Relaxed structures: GaSb/Al0.375Ga0.625Sb on InP0.6875Sb0.3125(001)

Each layer is strained to the substrate's lattice, and an alloy is one quasirandom cell.

A superlattice of the two layers (Al9Ga39Sb48), relaxed in r2SCAN:
96
Lattice="8.6069 0 0 0 8.6069 0 0 0 36.9123" pbc="T T T"
Ga 0 4.308 0.756
Ga 4.303 4.309 0.761
Ga 0 8.602 0.755
Ga 4.303 8.603 0.757
Sb 2.15 4.308 2.292
Sb 6.456 4.308 2.292
Sb 2.151 8.604 2.29
Sb 6.456 8.604 2.291
Ga 2.151 2.152 3.824
Ga 6.456 2.152 3.824
Ga 2.151 6.456 3.828
Ga 6.456 6.456 3.828
Sb 0 2.152 5.36
Sb 4.303 2.153 5.359
Sb 0 6.456 5.363
Sb 4.303 6.456 5.362
Ga 0 0.001 6.897
Ga 4.303 0.001 6.896
Ga 0 4.304 6.896
Ga 4.303 4.304 6.896
Sb 2.152 0.001 8.43
Sb 6.455 0.001 8.43
Sb 2.152 4.304 8.43
Sb 6.455 4.304 8.43
Ga 2.152 2.153 9.964
Ga 6.455 2.153 9.964
Ga 2.152 6.456 9.964
Ga 6.455 6.456 9.964
Sb 0 2.152 11.497
Sb 4.303 2.152 11.496
Sb 0 6.456 11.497
Sb 4.303 6.456 11.497
Ga 0 0.001 13.03
Ga 4.303 0.001 13.03
Ga 0 4.304 13.03
Ga 4.303 4.304 13.028
Sb 2.152 0.001 14.563
Sb 6.455 0.001 14.563
Sb 2.154 4.303 14.56
Sb 6.453 4.303 14.56
Ga 2.153 2.154 16.096
Ga 6.454 2.154 16.096
Ga 2.154 6.453 16.09
Ga 6.453 6.453 16.09
Sb 0 2.157 17.628
Sb 4.303 2.152 17.633
Sb 0 6.448 17.619
Sb 4.303 6.455 17.624
Ga 0 4.308 19.159
Ga 4.303 4.309 19.16
Al 0 8.6 19.17
Ga 4.303 8.602 19.163
Sb 2.152 4.307 20.697
Sb 6.455 4.307 20.697
Sb 2.163 8.599 20.712
Sb 6.443 8.599 20.712
Ga 2.159 6.446 22.245
Ga 6.448 6.446 22.245
Al 2.158 2.155 22.252
Al 6.449 2.155 22.252
Sb 0 2.15 23.797
Sb 4.303 2.161 23.811
Sb 4.303 6.447 23.794
Sb 0 6.456 23.779
Al 0 4.308 25.339
Ga 4.303 4.309 25.348
Al 0 8.602 25.346
Al 4.303 8.604 25.351
Sb 2.16 4.306 26.888
Sb 6.447 4.306 26.888
Sb 2.151 8.604 26.902
Sb 6.456 8.604 26.902
Ga 2.157 2.158 28.431
Ga 6.45 2.158 28.431
Ga 2.157 6.449 28.431
Ga 6.45 6.449 28.431
Sb 0 2.16 29.962
Sb 4.303 2.152 29.973
Sb 0 6.446 29.955
Sb 4.303 6.455 29.968
Ga 0 4.308 31.498
Ga 4.303 4.308 31.502
Al 0 8.6 31.504
Ga 4.303 8.602 31.504
Sb 2.151 4.309 33.039
Sb 6.456 4.309 33.039
Sb 2.16 8.598 33.049
Sb 6.447 8.598 33.049
Al 2.155 2.153 34.593
Al 6.452 2.153 34.593
Ga 2.156 6.449 34.588
Ga 6.451 6.449 34.588
Sb 0 2.152 36.139
Sb 4.303 2.156 36.146
Sb 0 6.455 36.122
Sb 4.303 6.452 36.129
